Relaxed structures: Fm-3m Au(100) on P213 FeSi(100)

9 cells of Au(100) on 4 of FeSi(100), with [01-1] along [010]; the film is strained by +0.9% and +0.9% in the plane and −1.5% along its normal. The learned potential PET-MAD placed the film on the substrate, for up to three pairs of terminations. DFT then relaxed up to 6 Å on each side of the interface, with the rest of the substrate held and the rest of the film rigid, and the same atoms of each slab alone.

The interface (Au54Fe88Si88), relaxed in r2SCAN+rVV10:
230
Lattice="8.7973 0 0 0 8.7973 0 0 0 48" pbc="T T F"
Si 3.885 1.784 6.561
Si 8.283 1.784 6.561
Fe 1.69 2.608 6.595
Fe 6.089 2.608 6.595
Si 3.885 6.183 6.561
Si 8.283 6.183 6.561
Fe 1.69 7.007 6.595
Fe 6.089 7.007 6.595
Si 1.798 0.404 7.227
Si 6.197 0.404 7.227
Si 1.798 4.802 7.227
Si 6.197 4.802 7.227
Fe 3.938 3.939 7.437
Fe 8.337 3.939 7.437
Fe 3.938 8.338 7.437
Fe 8.337 8.338 7.437
Fe 0.479 1.694 8.668
Fe 4.878 1.694 8.668
Si 2.604 2.604 8.705
Si 7.003 2.604 8.705
Fe 0.479 6.093 8.668
Fe 4.878 6.093 8.668
Si 2.604 7.003 8.705
Si 7.003 7.003 8.705
Si 0.401 3.992 9.531
Si 4.8 3.992 9.531
Si 0.401 8.391 9.531
Si 4.8 8.391 9.531
Fe 2.691 0.493 9.623
Fe 7.09 0.493 9.623
Fe 2.691 4.891 9.623
Fe 7.09 4.891 9.623
Fe 1.706 2.692 10.822
Fe 6.105 2.692 10.822
Fe 1.706 7.09 10.822
Fe 6.105 7.09 10.822
Si 3.991 1.797 10.919
Si 8.39 1.797 10.919
Si 3.991 6.195 10.919
Si 8.39 6.195 10.919
Si 1.798 0.401 11.714
Si 6.197 0.401 11.714
Si 1.798 4.8 11.714
Si 6.197 4.8 11.714
Fe 3.902 3.902 11.81
Fe 8.301 3.902 11.81
Fe 3.902 8.301 11.81
Fe 8.301 8.301 11.81
Fe 0.497 1.703 13.016
Fe 4.895 1.703 13.016
Fe 0.497 6.101 13.016
Fe 4.895 6.101 13.016
Si 2.601 2.601 13.111
Si 6.999 2.601 13.111
Si 2.601 6.999 13.111
Si 6.999 6.999 13.111
Si 0.401 3.997 13.914
Si 4.8 3.997 13.914
Si 0.401 8.396 13.914
Si 4.8 8.396 13.914
Fe 2.696 0.497 14.009
Fe 7.095 0.497 14.009
Fe 2.696 4.895 14.009
Fe 7.095 4.895 14.009
Fe 1.703 2.696 15.215
Fe 6.101 2.696 15.215
Fe 1.703 7.095 15.215
Fe 6.101 7.095 15.215
Si 3.997 1.798 15.31
Si 8.396 1.798 15.31
Si 3.997 6.197 15.31
Si 8.396 6.197 15.31
Si 1.798 0.401 16.113
Si 6.197 0.401 16.113
Si 1.798 4.8 16.113
Si 6.197 4.8 16.113
Fe 3.902 3.902 16.208
Fe 8.301 3.902 16.208
Fe 3.902 8.301 16.208
Fe 8.301 8.301 16.208
Fe 0.497 1.703 17.414
Fe 4.895 1.703 17.414
Fe 0.497 6.101 17.414
Fe 4.895 6.101 17.414
Si 2.601 2.601 17.51
Si 6.999 2.601 17.51
Si 2.601 6.999 17.51
Si 6.999 6.999 17.51
Si 0.401 3.997 18.312
Si 4.8 3.997 18.312
Si 0.401 8.396 18.312
Si 4.8 8.396 18.312
Fe 2.696 0.497 18.408
Fe 7.095 0.497 18.408
Fe 2.696 4.895 18.408
Fe 7.095 4.895 18.408
Fe 1.703 2.696 19.614
Fe 6.101 2.696 19.614
Fe 1.703 7.095 19.614
Fe 6.101 7.095 19.614
Si 3.997 1.798 19.709
Si 8.396 1.798 19.709
Si 3.997 6.197 19.709
Si 8.396 6.197 19.709
Si 1.798 0.401 20.512
Si 6.197 0.401 20.512
Si 1.798 4.8 20.512
Si 6.197 4.8 20.512
Fe 3.902 3.902 20.607
Fe 8.301 3.902 20.607
Fe 3.902 8.301 20.607
Fe 8.301 8.301 20.607
Fe 0.497 1.703 21.813
Fe 4.895 1.703 21.813
Fe 0.497 6.101 21.813
Fe 4.895 6.101 21.813
Si 2.601 2.601 21.908
Si 6.999 2.601 21.908
Si 2.601 6.999 21.908
Si 6.999 6.999 21.908
Si 0.401 3.997 22.711
Si 4.8 3.997 22.711
Si 0.401 8.396 22.711
Si 4.8 8.396 22.711
Fe 2.696 0.497 22.806
Fe 7.095 0.497 22.806
Fe 2.696 4.895 22.806
Fe 7.095 4.895 22.806
Fe 1.703 2.696 24.012
Fe 6.101 2.696 24.012
Fe 1.703 7.095 24.012
Fe 6.101 7.095 24.012
Si 3.997 1.798 24.108
Si 8.396 1.798 24.108
Si 3.997 6.197 24.108
Si 8.396 6.197 24.108
Si 1.796 0.404 24.911
Si 6.195 0.402 24.92
Si 1.797 4.799 24.906
Si 6.195 4.794 24.915
Fe 3.91 3.902 24.999
Fe 8.297 3.898 24.998
Fe 3.912 8.304 25
Fe 8.297 8.301 25.005
Fe 0.494 1.708 26.204
Fe 4.903 1.702 26.219
Fe 0.494 6.109 26.187
Fe 4.9 6.099 26.205
Si 2.607 2.617 26.301
Si 7.001 2.605 26.327
Si 2.603 7.014 26.287
Si 6.996 7.005 26.313
Si 0.408 3.998 27.095
Si 4.804 3.98 27.14
Fe 2.692 4.907 27.145
Si 0.4 8.396 27.109
Si 4.806 8.384 27.133
Fe 2.699 0.523 27.155
Fe 7.092 0.493 27.216
Fe 7.085 4.89 27.18
Fe 6.123 2.627 28.438
Fe 1.694 2.667 28.398
Fe 6.135 7.032 28.419
Fe 1.716 7.082 28.374
Si 4.008 6.171 28.508
Si 8.418 6.184 28.496
Si 4.002 1.783 28.604
Si 8.389 1.788 28.582
Si 1.678 0.465 29.172
Si 1.69 4.852 29.193
Si 6.036 0.392 29.306
Fe 3.863 3.997 29.33
Fe 8.362 4.005 29.318
Si 6.071 4.766 29.285
Fe 3.841 8.302 29.282
Fe 8.361 8.321 29.378
Au 7.316 6.231 30.943
Au 1.427 3.2 31.106
Au 4.313 6.165 31.103
Au 1.444 6.395 31.089
Au 6.994 3.069 31.194
Au 1.302 0.346 31.512
Au 7.129 0.282 31.494
Au 4.244 0.299 31.615
Au 4.24 3.084 31.604
Au 8.657 4.68 33.045
Au 8.637 1.864 33.342
Au 2.715 4.726 33.263
Au 5.789 4.717 33.276
Au 8.645 7.503 33.324
Au 2.782 7.531 33.398
Au 5.733 7.488 33.366
Au 5.773 1.746 33.536
Au 2.703 1.764 33.499
Au 4.252 0.241 35.403
Au 7.214 0.227 35.382
Au 1.282 0.252 35.381
Au 4.243 3.234 35.38
Au 1.289 3.259 35.379
Au 7.207 3.251 35.39
Au 1.304 6.109 35.359
Au 4.256 6.093 35.374
Au 7.209 6.097 35.356
Au 2.785 1.729 37.397
Au 5.718 1.729 37.397
Au 8.65 1.729 37.397
Au 2.785 4.661 37.397
Au 5.718 4.661 37.397
Au 8.65 4.661 37.397
Au 2.785 7.594 37.397
Au 5.718 7.594 37.397
Au 8.65 7.594 37.397
Au 1.316 0.256 39.432
Au 4.248 0.256 39.432
Au 7.181 0.256 39.432
Au 1.316 3.188 39.432
Au 4.248 3.188 39.432
Au 7.181 3.188 39.432
Au 1.316 6.12 39.432
Au 4.248 6.12 39.432
Au 7.181 6.12 39.432
Au 2.784 1.723 41.434
Au 5.716 1.723 41.434
Au 8.649 1.723 41.434
Au 2.784 4.655 41.434
Au 5.716 4.655 41.434
Au 8.649 4.655 41.434
Au 2.784 7.588 41.434
Au 5.716 7.588 41.434
Au 8.649 7.588 41.434

The strained slab of Fm-3m Au(100) alone (Au54), relaxed in r2SCAN+rVV10:
54
Lattice="8.7973 0 0 0 8.7973 0 0 0 24" pbc="T T F"
Au 1.348 0.262 7.059
Au 4.28 0.262 7.059
Au 7.213 0.262 7.059
Au 1.348 3.194 7.059
Au 4.28 3.195 7.059
Au 7.213 3.195 7.059
Au 1.348 6.127 7.059
Au 4.28 6.127 7.059
Au 7.214 6.127 7.059
Au 2.813 1.728 9.01
Au 5.746 1.728 9.01
Au 8.678 1.728 9.01
Au 2.813 4.661 9.011
Au 5.746 4.661 9.01
Au 8.678 4.661 9.011
Au 2.813 7.593 9.01
Au 5.746 7.593 9.01
Au 8.678 7.593 9.011
Au 1.345 0.263 11.011
Au 4.278 0.263 11.011
Au 7.21 0.263 11.011
Au 1.345 3.195 11.011
Au 4.278 3.195 11.011
Au 7.21 3.195 11.011
Au 1.345 6.128 11.011
Au 4.278 6.128 11.011
Au 7.21 6.128 11.011
Au 2.81 1.729 13.011
Au 5.742 1.729 13.011
Au 8.675 1.729 13.011
Au 2.81 4.661 13.011
Au 5.742 4.661 13.011
Au 8.675 4.661 13.011
Au 2.81 7.594 13.011
Au 5.742 7.594 13.011
Au 8.675 7.594 13.011
Au 1.34 0.256 15.046
Au 4.272 0.256 15.046
Au 7.205 0.256 15.046
Au 1.34 3.188 15.046
Au 4.272 3.188 15.046
Au 7.205 3.188 15.046
Au 1.34 6.12 15.046
Au 4.272 6.12 15.046
Au 7.205 6.12 15.046
Au 2.808 1.723 17.048
Au 5.74 1.723 17.048
Au 8.673 1.723 17.048
Au 2.808 4.655 17.048
Au 5.74 4.655 17.048
Au 8.673 4.655 17.048
Au 2.808 7.588 17.048
Au 5.74 7.588 17.048
Au 8.673 7.588 17.048
